Relaxed surfaces of Fe3Al6Co (P4/mmm)

Miller indices refer to the conventional cell with roughly a = 2.9 Å, c = 14.8 Å. A slab's termination, or an adsorbate's site, needn't be the most stable one. Unless it was free, the lattice is the bulk crystal's, which may come from another functional.

A (001) slab (6 Al, 1 Co and 3 Fe atoms, net moment 0.7 μB), relaxed in r2SCAN with the first 4 atoms held:
10
Lattice="2.9541 0 0 0 2.9541 0 0 0 26.5425" pbc="T T F"
Fe 0 0 11.111
Al 1.477 1.477 12.541
Fe 0 0 13.948
Al 1.477 1.477 15.152
Al 1.477 1.477 7.065
Fe 0 0 8.254
Al 1.477 1.477 9.677
Al 0 0 16.846
Co 1.477 1.477 18.167
Al 0 0 19.484
